Relaxed surfaces of Zr10Ir3Pt3 (P-62m)

Miller indices refer to the conventional cell with roughly a = 8.2 Å, c = 5.5 Å. A slab's termination, or an adsorbate's site, needn't be the most stable one. Unless it was free, the lattice is the bulk crystal's, which may come from another functional.

A (0001) slab (6 Ir, 6 Pt and 20 Zr atoms), relaxed in r2SCAN with the first 16 atoms held:
32
Lattice="8.1557 0 0 -4.0778 7.063 0 0 0 24.5036" pbc="T T F"
Zr 1.982 0 10.221
Ir 4.934 0 10.221
Zr -0.991 1.717 10.221
Ir 1.611 2.79 10.221
Ir -2.467 4.273 10.221
Zr 3.087 5.346 10.221
Zr 4.078 2.354 11.563
Zr 0 4.709 11.563
Pt 3.245 0 12.941
Zr 6.157 0 12.941
Zr 1 1.731 12.941
Pt -1.623 2.811 12.941
Pt 2.455 4.252 12.941
Zr -3.078 5.332 12.941
Zr 4.078 2.354 14.32
Zr 0 4.709 14.32
Zr 6.022 0 7.627
Zr 1.067 1.848 7.627
Zr -3.011 5.215 7.627
Pt 3.082 0 7.713
Pt -1.541 2.669 7.713
Pt 2.537 4.394 7.713
Zr 4.078 2.354 8.691
Zr 0 4.709 8.691
Zr 2.071 0 15.551
Ir 4.857 0 15.647
Zr -1.035 1.793 15.551
Ir 1.649 2.856 15.647
Ir -2.429 4.207 15.647
Zr 3.042 5.27 15.551
Zr 4.078 2.354 17.009
Zr 0 4.709 17.009

A (0001) slab (6 Ir, 6 Pt and 20 Zr atoms), relaxed in r2SCAN with the first 16 atoms held:
32
Lattice="8.1557 0 0 -4.0778 7.063 0 0 0 24.5402" pbc="T T F"
Pt 3.245 0 10.221
Zr 6.157 0 10.221
Zr 1 1.731 10.221
Pt -1.623 2.811 10.221
Pt 2.455 4.252 10.221
Zr -3.078 5.332 10.221
Zr 4.078 2.354 11.599
Zr 0 4.709 11.599
Zr 1.982 0 12.941
Ir 4.934 0 12.941
Zr -0.991 1.717 12.941
Ir 1.611 2.79 12.941
Ir -2.467 4.273 12.941
Zr 3.087 5.346 12.941
Zr 4.078 2.354 14.283
Zr 0 4.709 14.283
Zr 2.091 0 7.587
Zr -1.046 1.811 7.587
Zr 3.032 5.252 7.587
Ir 5.119 0 7.779
Ir 1.518 2.63 7.779
Ir -2.56 4.433 7.779
Zr 4.078 2.354 8.618
Zr 0 4.709 8.618
Zr 6.08 0 15.488
Zr 1.038 1.798 15.488
Zr -3.04 5.265 15.488
Pt 3.273 0 15.731
Pt -1.637 2.835 15.731
Pt 2.441 4.228 15.731
Zr 4.078 2.354 17.02
Zr 0 4.709 17.02

A (10-10) slab (6 Ir, 6 Pt and 20 Zr atoms), relaxed in r2SCAN with the first 12 atoms held:
32
Lattice="5.4411 0 0 0 8.1557 0 0 0 27.4092" pbc="T T F"
Zr 2.721 3.078 11.115
Zr 0 5.069 11.129
Pt 2.721 0.832 12.846
Zr 0 2.095 12.846
Zr 2.721 6.077 12.846
Ir 0 7.3 12.846
Zr 2.721 3.078 14.577
Zr 0 5.069 14.563
Zr 1.342 0 15.201
Zr 4.099 0 15.201
Ir 0 2.467 15.637
Pt 2.721 5.701 15.657
Zr 0 0.97 7.727
Zr 2.721 7.069 7.724
Zr 1.347 4.054 8.128
Zr 4.094 4.054 8.128
Pt 2.721 1.553 8.525
Ir 0 6.612 8.558
Ir 0 2.472 9.991
Pt 2.721 5.662 10.033
Zr 1.342 8.145 10.542
Zr 4.099 8.145 10.542
Pt 2.721 1.609 17.137
Ir 0 6.542 17.218
Zr 1.339 4.057 17.527
Zr 4.102 4.057 17.527
Zr 0 1.021 18.186
Zr 2.721 7.128 18.184
Ir 0 3.175 19.738
Zr 2.721 2.085 19.823
Pt 2.721 4.915 19.82
Zr 0 6 19.783
